Relaxed structures from a DFT study of these cases:
- an O vacancy with 2 N in place of 2 O beside it near the interface of amorphous HfO2 on amorphous In3GaZn2O8
- an O vacancy near the interface of amorphous HfO2 on amorphous In3GaZn2O8

They can include metastable forms and reference structures, such as a clean host or a free molecule. Learned potentials proposed many of the starting structures, and made any amorphous part.

A periodic cell (Ga10Hf40In30N2O157Zn20, charge +1, net moment 1 μB), relaxed in r2SCAN:
259
Lattice="11 0 0 0 11 0 0 0 26.6804" pbc="T T T"
O 4.334 5.721 0.319
In 1.72 9.255 0.278
O 5.071 10.991 0.51
Ga 0.835 4.081 0.748
O 3.469 8.248 0.721
O 10.506 5.392 0.899
In 9.615 1.829 0.951
Zn 5.06 1.868 1.063
O 0.389 7.786 1.131
O 6.98 5.29 1.418
Zn 6.898 7.389 1.424
O 7.418 9.638 1.468
O 8.845 7.327 1.579
In 9.616 9.378 1.796
O 0.561 2.618 1.911
O 0.706 10.204 1.921
In 1.857 0.958 2.033
O 1.926 5.028 2.018
In 4.85 9.494 1.965
In 3.652 6.479 2.108
Zn 7.223 0.404 2.265
In 8.865 5.254 2.316
O 3.553 2.172 2.383
Ga 0.726 6.453 2.405
O 9.234 0.393 2.475
O 6.388 2.249 2.524
Zn 5.917 4.103 2.462
O 9.114 3.191 2.736
O 5.375 7.593 2.757
O 3.135 10.412 2.949
Zn 3.018 3.775 3.343
O 2.116 7.33 3.285
O 4.585 5.003 3.474
O 5.805 10.686 3.528
O 10.506 5.877 3.661
In 1.554 9.236 3.724
Zn 4.305 0.891 3.764
O 10.272 9.072 3.891
Zn 7.744 2.423 3.961
In 10.973 3.424 3.953
O 0.7 1.285 4.21
O 7.874 5.611 4.214
In 9.967 0.124 4.507
In 5.766 6.564 4.655
In 9.244 7.355 4.668
O 8.021 0.677 4.932
O 1.852 3.844 4.873
O 7.285 8.073 4.876
In 6.665 9.93 5.312
O 3.537 1.438 5.394
O 9.746 3.609 5.605
O 7.014 3.082 5.663
O 3.857 6.878 5.714
Ga 8.043 4.64 5.83
O 1.863 9.192 5.781
In 1.559 1.377 6.158
In 2.657 5.206 6.277
O 4.744 9.737 6.279
O 6.298 5.493 6.359
O 10.723 0.093 6.497
O 9.869 7.989 6.541
Ga 3.404 8.456 6.517
Ga 4.266 0.464 6.778
In 7.63 1.428 6.929
Zn 5.477 3.582 6.92
Zn 0.312 9.204 6.945
O 7.473 10.354 7.204
O 0.939 5.553 7.343
O 5.577 1.555 7.407
O 8.812 5.348 7.383
In 10.522 3.985 7.615
O 3.843 4.245 7.623
O 2.728 0.41 7.753
O 0.849 2.325 7.913
Ga 9.074 7.096 7.895
O 9.067 2.319 8.073
Zn 6.351 6.049 8.167
O 2.987 8.17 8.329
In 10.334 0.583 8.538
O 7.494 7.582 8.732
O 6.365 4.076 8.803
O 0.547 9.761 8.844
Zn 1.248 6.517 8.962
In 7.05 9.703 9.105
O 10.323 7.039 9.256
Zn 5.413 1.244 9.402
Zn 2.127 2.092 9.365
In 2.664 10.043 9.35
O 4.919 10.325 9.615
O 7.284 1.143 9.705
In 8.025 3.329 9.736
O 9.101 10.008 9.726
O 10.042 4.26 9.761
In 4.437 4.391 9.773
O 5.322 6.445 9.832
O 4 2.361 9.861
O 2.615 5.578 10.062
Ga 10.553 8.789 10.242
In 3.575 7.419 10.289
O 10.402 1.206 10.492
O 1.303 7.819 10.645
O 2.335 0.499 10.734
Ga 9.798 5.927 10.768
In 6.998 7.118 11.041
O 1.643 2.978 11.135
O 7.999 5.277 11.102
O 6.683 9.173 11.181
In 8.52 0.544 11.261
O 9.168 7.658 11.383
In 10.621 3.033 11.537
O 3.526 9.019 11.595
Ga 5.109 10.079 11.618
Zn 0.793 0.384 11.817
O 8.455 2.725 11.781
In 3.638 1.994 11.979
N 4.208 4.098 12.026
In 2.118 4.803 12.015
O 10.964 9.634 12.025
O 10.884 5.207 12.146
O 5.465 0.863 12.273
In 1.586 8.271 12.686
Zn 8.226 4.351 12.778
O 5.85 6.684 12.774
O 10.792 1.487 13.085
In 9.327 8.833 13.124
O 8.203 10.792 13.126
Ga 4.674 5.376 13.247
O 2.753 6.486 13.312
O 2.61 0.983 13.563
O 5.188 9.84 13.663
O 10.9 7.458 13.795
O 1.258 3.907 13.911
Zn 6.013 8.104 14.047
Hf 6.33 0.443 14.258
Hf 0.062 5.574 14.347
O 7.9 8.136 14.349
Zn 3.361 10.351 14.336
O 9.1 4.753 14.356
Zn 9.666 0.708 14.579
Hf 1.112 2.013 14.621
O 2.247 8.754 14.675
N 4.55 5.298 15.136
O 5.278 2.062 15.205
Hf 3.147 7.053 15.436
O 0.366 10.922 15.355
O 8.004 0.494 15.47
O 10.329 2.488 15.534
Zn 8.403 6.782 15.51
O 4.956 7.942 15.698
O 1.556 5.857 15.853
O 5.715 10.72 16.124
O 2.274 2.175 16.246
O 10.077 5.965 16.193
Hf 5.748 3.941 16.315
O 7.077 5.504 16.252
O 3.045 10.639 16.294
O 7.502 2.866 16.429
Hf 9.242 3.932 16.387
Hf 1.256 9.766 16.669
Hf 4.219 1.154 16.814
O 7.65 7.909 17.125
Hf 5.822 8.947 17.222
O 2.499 7.819 17.336
Hf 7.796 0.984 17.369
O 4.157 3.372 17.352
O 10.785 8.271 17.392
O 0.138 4.1 17.56
Hf 0.662 6.38 17.654
O 9.482 10.707 17.694
Hf 2.024 3.268 17.889
O 5.888 1.336 18.238
O 8.698 4.745 18.18
Hf 7.16 6.091 18.242
O 9.25 2.111 18.272
O 5.976 4.504 18.449
Hf 9.056 8.835 18.364
O 5.34 7.365 18.458
O 4.493 9.874 18.533
O 7.207 10.075 18.511
O 1.242 10.674 18.491
O 3.317 1.731 18.679
O 2.154 5.159 18.738
O 0.885 2.156 19.176
Hf 10.471 0.587 19.27
Hf 5.133 2.936 19.432
Hf 10.069 3.705 19.428
Hf 3.584 8.132 19.361
O 10.687 5.88 19.508
O 8.348 7.209 19.519
O 1.49 7.718 19.776
O 9.994 9.494 20.036
Hf 2.47 0.649 20.141
Hf 5.88 10.666 20.057
O 6.776 2.597 20.459
Hf 1.526 5.772 20.643
O 3.645 6.57 20.649
O 4.539 1.059 20.733
O 9.799 1.971 20.734
O 8.666 4.534 20.671
O 2.722 9.696 20.745
O 5.097 9.042 20.944
O 0.617 0.185 21.045
O 4.28 3.768 21.076
O 0.443 4.018 21.074
Hf 9.295 6.35 21.146
Hf 0.691 9.064 21.217
O 7.342 10.691 21.37
O 2.299 1.951 21.729
O 0.094 6.988 21.899
Hf 7.514 3.514 22.007
Hf 0.299 2.16 22.105
O 8.046 7.621 22.107
O 6.397 5.229 22.318
Hf 4.375 5.532 22.256
O 2.251 5.649 22.541
Hf 3.896 9.145 22.615
Hf 4.15 2.162 22.654
Hf 8.207 9.543 22.662
O 1.956 8.574 22.842
O 10.217 9.399 22.816
O 4.174 0.051 23.113
O 8.819 5.324 23.066
O 6.199 2.375 23.229
O 8.918 2.603 23.288
O 4.802 7.38 23.282
O 4.029 4.045 23.606
O 0.6 0.678 23.742
O 0.449 3.259 23.83
Hf 7.248 6.6 23.797
Hf 1.336 6.872 23.835
O 7.259 8.661 24.253
O 8.61 10.924 24.256
Hf 9.729 4.195 24.549
O 3.224 1.854 24.567
Hf 7.519 1.707 24.681
Hf 10.502 10.248 24.706
O 6.125 0.197 24.913
O 10.912 5.91 24.896
O 3.751 9.201 24.857
O 5.74 5.774 24.972
O 2.8 6.295 25.041
Hf 4.12 0.126 25.269
Hf 1.175 1.886 25.288
O 0.581 8.499 25.253
O 8.042 3.511 25.493
O 8.391 6.28 25.477
Hf 3.859 4.292 25.587
Hf 4.476 7.374 25.599
Hf 7.27 9.89 26.075
O 10.841 0.558 26.221
O 10.596 3.115 26.198
O 9.278 9.147 26.215
O 5.301 3.126 26.325
O 2.166 3.513 26.289
Zn 6.749 4.685 26.294
Hf 10.02 7.115 26.351
O 2.383 0.312 26.511
O 6.044 8.271 26.546
O 7.917 0.961 26.642

A periodic cell (Ga10Hf40In30N2O157Zn20, charge -2), relaxed in r2SCAN:
259
Lattice="11 0 0 0 11 0 0 0 26.6804" pbc="T T T"
O 4.287 5.683 0.301
In 1.666 9.258 0.25
O 4.983 0.006 0.505
Ga 0.783 4.071 0.746
O 3.422 8.236 0.674
In 9.559 1.816 0.926
O 10.454 5.372 0.871
Zn 4.997 1.877 1.078
O 0.392 7.74 1.08
O 6.931 5.293 1.425
Zn 6.872 7.4 1.446
O 7.397 9.642 1.438
O 8.824 7.327 1.526
In 9.578 9.376 1.778
O 0.484 2.598 1.872
In 4.785 9.486 1.942
O 0.656 10.183 1.881
O 1.883 5.007 2.021
In 1.765 0.954 2.135
In 3.621 6.461 2.086
Zn 7.188 0.376 2.299
In 8.829 5.26 2.304
O 3.489 2.166 2.39
Ga 0.699 6.446 2.4
O 9.196 0.393 2.458
O 6.335 2.231 2.519
Zn 5.901 4.1 2.506
O 9.056 3.191 2.717
O 5.331 7.591 2.741
O 3.083 10.398 2.951
O 2.094 7.322 3.27
Zn 2.976 3.77 3.372
O 4.537 5 3.479
O 5.757 10.654 3.518
O 10.477 5.861 3.648
Zn 4.277 0.883 3.758
In 1.516 9.217 3.759
O 10.241 9.053 3.87
Zn 7.707 2.42 3.953
In 10.913 3.44 3.953
O 0.674 1.287 4.181
O 7.835 5.608 4.203
In 9.938 0.108 4.507
In 5.72 6.569 4.66
In 9.211 7.358 4.688
O 7.983 0.676 4.92
O 1.808 3.795 4.917
O 7.241 8.067 4.889
In 6.623 9.928 5.327
O 3.517 1.419 5.395
O 9.717 3.642 5.633
O 6.984 3.089 5.657
O 3.831 6.872 5.744
Ga 8.018 4.65 5.831
O 1.845 9.157 5.82
In 1.533 1.458 6.149
In 2.611 5.208 6.285
O 4.718 9.718 6.347
O 6.27 5.484 6.358
O 10.713 0.142 6.497
O 9.85 8.023 6.556
Ga 3.375 8.433 6.582
Ga 4.225 0.456 6.795
In 7.617 1.444 6.919
Zn 5.45 3.585 6.918
Zn 0.285 9.253 6.953
O 7.462 10.368 7.21
O 5.552 1.553 7.404
O 8.777 5.377 7.401
O 0.928 5.583 7.4
In 10.493 4.027 7.65
O 3.797 4.221 7.622
O 2.689 0.435 7.784
O 0.814 2.36 7.942
Ga 9.094 7.114 7.919
O 9.031 2.346 8.098
Zn 6.363 6.065 8.151
O 2.934 8.133 8.407
In 10.32 0.63 8.544
O 6.341 4.092 8.811
O 7.505 7.591 8.757
O 0.51 9.798 8.863
Zn 1.322 6.662 8.952
In 7.027 9.703 9.095
O 10.349 7.054 9.279
Zn 5.38 1.243 9.381
Zn 2.11 2.097 9.364
In 2.616 10.04 9.381
O 4.871 10.326 9.633
O 7.244 1.183 9.736
In 4.386 4.421 9.725
O 9.073 10.04 9.734
O 3.974 2.368 9.85
In 7.979 3.333 9.774
O 9.979 4.281 9.81
O 5.301 6.469 9.77
O 2.604 5.665 10.136
Ga 10.523 8.819 10.268
O 10.384 1.238 10.524
In 3.63 7.459 10.453
O 1.28 7.943 10.716
O 2.3 0.52 10.766
Ga 9.776 5.951 10.789
In 6.954 7.132 11.028
O 1.632 3.02 11.153
O 7.949 5.303 11.199
O 6.659 9.187 11.165
In 8.502 0.547 11.25
O 9.143 7.684 11.362
In 10.614 3.061 11.578
Ga 5.098 10.1 11.619
O 3.492 9.097 11.702
Zn 0.748 0.403 11.83
O 8.449 2.723 11.838
In 3.63 1.986 11.957
N 4.212 4.089 11.961
In 2.114 4.834 12.052
O 10.85 9.698 12.084
O 10.842 5.247 12.19
O 5.466 0.866 12.269
O 5.428 6.891 12.541
Zn 8.283 4.354 12.834
In 1.461 8.376 12.772
In 9.184 8.815 13.131
O 8.111 10.728 13.072
O 10.849 1.529 13.156
Ga 4.806 5.285 13.171
O 2.295 6.495 13.441
O 2.671 1.023 13.615
O 5.231 9.858 13.717
O 1.249 3.932 13.934
O 10.759 7.57 13.914
Zn 5.863 8.025 14.068
Hf 6.406 0.408 14.21
O 7.748 7.807 14.152
O 9.146 4.749 14.416
Hf 0.124 5.67 14.375
Zn 3.414 10.373 14.379
Zn 9.806 0.761 14.674
Hf 1.221 2.07 14.672
O 2.276 8.795 14.745
N 4.529 5.335 14.974
O 5.305 2.048 15.065
O 0.529 0.008 15.413
O 8.131 0.389 15.419
Hf 3.196 6.942 15.367
O 10.433 2.491 15.635
Zn 8.364 6.741 15.557
O 4.888 8.077 15.76
Hf 5.735 3.96 15.887
O 1.573 5.856 15.94
O 2.515 2.408 16.229
O 10.083 5.976 16.248
O 5.861 10.811 16.193
O 7.537 2.813 16.322
Hf 9.254 3.922 16.413
O 7.079 5.41 16.38
O 3.179 10.728 16.371
Hf 1.379 9.749 16.647
Hf 4.376 1.245 16.814
O 7.668 7.94 17.083
Hf 7.857 0.952 17.306
O 2.544 7.815 17.348
O 10.852 8.292 17.338
Hf 5.864 8.981 17.284
O 4.651 3.504 17.415
O 0.171 4.113 17.607
Hf 0.656 6.405 17.687
O 9.584 10.698 17.653
Hf 2.035 3.313 17.927
O 8.692 4.66 18.223
O 5.985 1.34 18.276
O 9.257 2.067 18.302
Hf 7.134 6.032 18.348
Hf 9.104 8.832 18.317
O 5.341 7.336 18.418
O 7.307 10.098 18.504
O 1.408 10.614 18.498
O 3.417 1.861 18.662
O 2.23 5.182 18.747
O 4.642 9.818 18.759
O 0.92 2.094 19.075
Hf 3.527 8.078 19.207
Hf 10.541 0.524 19.279
Hf 10.101 3.658 19.438
O 6.114 4.753 19.375
Hf 5.243 2.994 19.47
O 10.7 5.856 19.524
O 8.389 7.194 19.486
O 1.474 7.708 19.762
O 10.151 9.426 19.928
Hf 2.641 0.563 20.073
Hf 6.25 10.987 20.159
O 6.831 2.27 20.516
O 3.701 6.649 20.628
O 9.934 1.93 20.733
O 8.74 4.456 20.729
Hf 1.546 5.767 20.651
O 4.584 1.068 20.755
O 2.983 9.593 20.753
O 0.776 0.108 21.003
O 0.556 3.983 21.014
O 4.295 3.722 21.115
O 7.988 10.871 21.062
Hf 9.304 6.33 21.161
Hf 0.729 9.038 21.245
O 2.349 1.922 21.63
O 5.834 9.591 21.643
O 0.111 6.959 21.904
Hf 7.492 3.456 21.977
Hf 0.409 2.121 22.081
O 8.023 7.602 22.067
Hf 4.418 5.538 22.202
O 6.423 5.17 22.376
O 2.296 5.662 22.515
Hf 7.987 9.565 22.534
Hf 4.037 9.197 22.638
Hf 4.121 2.189 22.666
O 10.105 9.377 22.721
O 2.005 8.57 22.834
O 8.865 5.363 23.051
O 4.008 0.118 23.153
O 6.157 2.331 23.204
O 4.841 7.345 23.241
O 8.824 2.631 23.288
O 4.042 4.088 23.596
O 0.586 0.652 23.693
O 0.4 3.235 23.787
Hf 7.254 6.589 23.797
Hf 1.349 6.885 23.823
O 8.512 10.91 24.157
O 7.212 8.616 24.265
O 3.195 1.943 24.597
Hf 9.687 4.209 24.552
Hf 10.408 10.218 24.597
Hf 7.468 1.697 24.683
O 3.829 9.199 24.808
O 6.066 0.182 24.894
O 10.932 5.893 24.884
O 5.761 5.792 25
O 2.798 6.293 25.02
O 0.539 8.498 25.192
Hf 4.056 0.155 25.271
Hf 1.106 1.859 25.286
O 8.004 3.502 25.501
O 8.412 6.213 25.452
Hf 3.802 4.253 25.57
Hf 4.48 7.352 25.586
Hf 7.231 9.863 26.041
O 10.738 0.535 26.129
O 9.237 9.126 26.149
O 10.551 3.094 26.162
O 5.266 3.098 26.297
O 2.094 3.515 26.269
Zn 6.699 4.655 26.316
Hf 10.011 7.109 26.319
O 2.296 0.291 26.425
O 7.878 0.931 26.596
O 6.001 8.272 26.574

A periodic cell (Ga10Hf40In30N2O157Zn20, charge +2, net moment 2 μB), relaxed in r2SCAN:
259
Lattice="11 0 0 0 11 0 0 0 26.6804" pbc="T T T"
O 4.338 5.726 0.322
In 1.723 9.258 0.28
O 5.077 10.994 0.513
Ga 0.836 4.084 0.749
O 3.472 8.251 0.727
O 10.509 5.395 0.899
In 9.621 1.829 0.952
Zn 5.058 1.872 1.059
O 0.395 7.787 1.134
O 6.982 5.294 1.42
Zn 6.904 7.394 1.425
O 7.421 9.636 1.471
O 8.852 7.331 1.589
In 9.623 9.382 1.796
O 0.566 2.621 1.913
O 0.713 10.206 1.927
In 1.863 0.959 2.025
O 1.931 5.03 2.019
In 4.855 9.496 1.967
In 3.657 6.483 2.111
Zn 7.223 0.406 2.248
In 8.87 5.253 2.309
O 3.555 2.176 2.384
Ga 0.732 6.455 2.407
O 9.236 0.395 2.474
O 6.385 2.248 2.52
Zn 5.916 4.103 2.455
O 9.119 3.191 2.738
O 5.381 7.595 2.762
O 3.142 10.416 2.953
Zn 3.015 3.78 3.333
O 2.122 7.325 3.297
O 4.588 5.002 3.477
O 5.811 10.689 3.531
O 10.515 5.87 3.661
In 1.568 9.236 3.729
Zn 4.312 0.898 3.758
Zn 7.748 2.408 3.941
In 10.976 3.429 3.947
O 10.285 9.073 3.894
O 0.699 1.294 4.214
O 7.887 5.613 4.211
In 9.977 0.121 4.502
In 5.779 6.558 4.645
In 9.251 7.356 4.653
O 8.033 0.672 4.929
O 1.855 3.844 4.875
O 7.293 8.065 4.901
In 6.672 9.928 5.305
O 3.543 1.429 5.396
O 7.035 3.076 5.645
O 9.768 3.624 5.617
O 3.872 6.866 5.724
Ga 8.064 4.635 5.818
O 1.89 9.188 5.792
In 1.565 1.38 6.151
In 2.66 5.209 6.258
O 6.305 5.473 6.342
O 4.76 9.726 6.306
O 10.741 0.078 6.497
O 9.902 7.964 6.532
Ga 3.423 8.441 6.529
Ga 4.271 0.456 6.776
In 7.642 1.427 6.914
Zn 5.487 3.571 6.854
Zn 0.329 9.192 6.936
O 7.491 10.354 7.195
O 5.586 1.552 7.399
O 8.808 5.342 7.394
O 0.999 5.519 7.432
In 10.527 3.981 7.623
O 3.847 4.206 7.582
O 2.74 0.425 7.773
O 0.848 2.319 7.91
Ga 9.094 7.093 7.886
O 9.075 2.302 8.076
Zn 6.415 6.038 8.138
O 3.016 8.135 8.352
In 10.34 0.561 8.528
O 7.515 7.584 8.732
O 6.396 4.051 8.766
O 0.568 9.728 8.851
Zn 1.293 6.516 9.011
In 7.054 9.708 9.086
Zn 2.149 2.072 9.318
O 10.329 7.017 9.258
In 2.68 10.023 9.345
Zn 5.418 1.248 9.384
O 4.914 10.338 9.617
O 7.284 1.123 9.711
In 8.03 3.299 9.733
In 4.474 4.377 9.661
O 9.111 9.994 9.714
O 10.042 4.24 9.772
O 5.356 6.408 9.797
O 4.007 2.375 9.871
O 2.719 5.522 10.179
Ga 10.548 8.762 10.222
In 3.644 7.406 10.312
O 10.408 1.183 10.485
O 1.327 7.729 10.638
O 2.312 0.503 10.712
Ga 9.783 5.907 10.762
In 7.015 7.125 11.024
O 1.67 2.979 11.149
O 7.985 5.266 11.121
O 6.688 9.187 11.161
In 8.521 0.512 11.258
O 9.171 7.646 11.375
In 10.616 2.998 11.527
O 3.506 9.043 11.559
Ga 5.115 10.091 11.612
Zn 0.776 0.354 11.812
O 8.452 2.7 11.779
In 3.566 1.921 11.937
O 10.989 9.591 11.994
N 4.272 4.077 12.066
In 2.028 4.793 12.057
O 10.85 5.178 12.157
O 5.438 0.894 12.269
O 5.721 6.8 12.68
In 1.601 8.253 12.662
Zn 8.251 4.321 12.783
O 10.793 1.473 13.077
In 9.343 8.813 13.119
O 8.231 10.767 13.131
Ga 4.574 5.52 13.243
O 2.779 6.441 13.252
O 2.587 0.971 13.561
O 5.18 9.861 13.64
O 10.92 7.438 13.778
O 1.244 3.903 13.929
Zn 6.012 8.137 14.035
Hf 6.304 0.468 14.275
O 7.894 8.062 14.284
Zn 3.356 10.35 14.344
O 9.082 4.738 14.374
Hf 0.034 5.567 14.375
Zn 9.643 0.689 14.569
Hf 1.087 1.99 14.643
O 2.279 8.723 14.627
N 4.537 5.312 15.124
O 5.253 2.066 15.202
O 0.353 10.915 15.349
O 7.978 0.498 15.472
O 10.307 2.473 15.531
Zn 8.378 6.78 15.528
Hf 3.14 7.092 15.495
O 4.965 7.953 15.689
O 1.544 5.875 15.843
O 5.679 10.72 16.108
O 10.057 5.969 16.201
O 2.256 2.165 16.256
Hf 5.731 3.949 16.318
O 7.046 5.515 16.258
O 3.019 10.631 16.289
O 7.479 2.87 16.426
Hf 9.225 3.921 16.401
Hf 1.227 9.784 16.709
Hf 4.196 1.151 16.825
O 7.644 7.921 17.118
Hf 5.815 8.958 17.229
O 4.136 3.378 17.347
O 2.486 7.846 17.331
Hf 7.788 0.995 17.377
O 10.774 8.275 17.4
O 0.128 4.107 17.553
Hf 0.643 6.377 17.661
O 9.477 10.72 17.699
Hf 2.014 3.276 17.896
O 5.876 1.342 18.232
O 8.684 4.757 18.177
Hf 7.145 6.099 18.25
O 9.239 2.131 18.264
O 5.96 4.511 18.447
Hf 9.044 8.845 18.374
O 5.329 7.379 18.455
O 4.486 9.893 18.528
O 7.196 10.088 18.505
O 1.224 10.693 18.5
O 3.305 1.737 18.685
O 2.141 5.172 18.73
O 0.873 2.17 19.184
Hf 10.454 0.604 19.285
Hf 5.127 2.944 19.441
Hf 10.059 3.721 19.435
Hf 3.592 8.154 19.401
O 10.679 5.893 19.505
O 8.336 7.221 19.52
O 1.497 7.734 19.782
O 9.986 9.507 20.039
Hf 5.866 10.678 20.059
Hf 2.458 0.672 20.162
O 6.772 2.598 20.456
Hf 1.523 5.786 20.649
O 3.646 6.569 20.649
O 4.529 1.07 20.738
O 9.781 1.991 20.734
O 8.65 4.551 20.664
O 2.709 9.72 20.757
O 5.071 9.043 20.931
O 0.6 0.203 21.052
O 4.277 3.776 21.079
O 0.43 4.035 21.076
Hf 9.289 6.36 21.154
Hf 0.683 9.077 21.227
O 7.326 10.685 21.37
O 2.288 1.968 21.743
O 0.093 6.998 21.894
Hf 7.515 3.517 22.008
Hf 0.282 2.175 22.118
O 8.04 7.629 22.109
O 6.397 5.232 22.322
Hf 4.376 5.539 22.266
O 2.249 5.658 22.542
Hf 3.887 9.155 22.63
Hf 4.148 2.172 22.664
Hf 8.203 9.55 22.67
O 1.952 8.583 22.847
O 10.214 9.403 22.819
O 4.174 0.06 23.117
O 8.822 5.33 23.064
O 6.2 2.38 23.228
O 8.924 2.61 23.287
O 4.799 7.39 23.28
O 4.028 4.052 23.61
O 0.592 0.689 23.744
O 0.451 3.272 23.836
Hf 7.25 6.603 23.802
Hf 1.337 6.878 23.843
O 7.26 8.665 24.258
O 8.611 10.93 24.258
O 3.225 1.86 24.572
Hf 9.727 4.205 24.556
Hf 7.519 1.712 24.684
Hf 10.502 10.254 24.711
O 6.126 0.203 24.915
O 10.914 5.918 24.899
O 3.749 9.209 24.862
O 5.739 5.782 24.972
O 2.801 6.3 25.045
Hf 4.123 0.133 25.275
Hf 1.175 1.893 25.291
O 0.582 8.505 25.256
O 8.04 3.516 25.492
O 8.396 6.278 25.479
Hf 3.858 4.298 25.593
Hf 4.478 7.379 25.604
Hf 7.271 9.894 26.078
O 10.846 0.56 26.226
O 10.595 3.118 26.2
O 9.279 9.15 26.217
O 5.303 3.131 26.324
O 2.167 3.516 26.292
Zn 6.748 4.69 26.295
Hf 10.024 7.12 26.355
O 2.387 0.317 26.516
O 6.045 8.274 26.55
O 7.917 0.964 26.647
